Relaxed surfaces of MgO2Ca5Zn8N8 (P63mc)

Miller indices refer to the conventional cell with roughly a = 3.4 Å, c = 58.1 Å. A slab's termination, or an adsorbate's site, needn't be the most stable one. Unless it was free, the lattice is the bulk crystal's, which may come from another functional.

A (0001) slab (10 Ca, 2 Mg, 16 N, 4 O and 16 Zn atoms), relaxed in r2SCAN with the first 40 atoms held:
48
Lattice="3.4331 0 0 -1.7165 2.9731 0 0 0 71.0809" pbc="T T F"
Ca 0 1.982 11.697
N 0 0 13.26
Zn 1.717 0.991 13.861
Zn 0 0 15.516
N 1.717 0.991 16.121
Ca 0 1.982 17.681
O 0 0 19.057
Ca 1.717 0.991 20.431
N 0 1.982 21.994
Zn 0 0 22.597
Zn 0 1.982 24.252
N 0 0 24.855
Ca 1.717 0.991 26.417
N 0 1.982 27.981
Zn 0 0 28.582
Zn 0 1.982 30.239
N 0 0 30.841
Ca 1.717 0.991 32.403
N 0 1.982 34.015
Zn 0 0 34.492
O 0 0 36.59
Mg 0 1.982 36.588
Zn 0 0 38.686
N 0 1.982 39.165
Ca 1.717 0.991 40.775
N 0 0 42.339
Zn 0 1.982 42.939
Zn 0 0 44.594
N 0 1.982 45.199
Ca 1.717 0.991 46.76
O 0 0 48.136
Ca 0 1.982 49.51
N 1.717 0.991 51.072
Zn 0 0 51.676
Zn 1.717 0.991 53.331
N 0 0 53.933
Ca 0 1.982 55.496
N 1.717 0.991 57.06
Zn 0 0 57.66
Zn 1.717 0.991 59.318
O 0 0 7.509
Mg 1.717 0.991 7.664
Zn 0 0 9.598
N 1.717 0.991 10.091
N 0 0 59.918
Ca 0 1.982 61.48
N 1.717 0.991 63.07
Zn 0 0 63.584
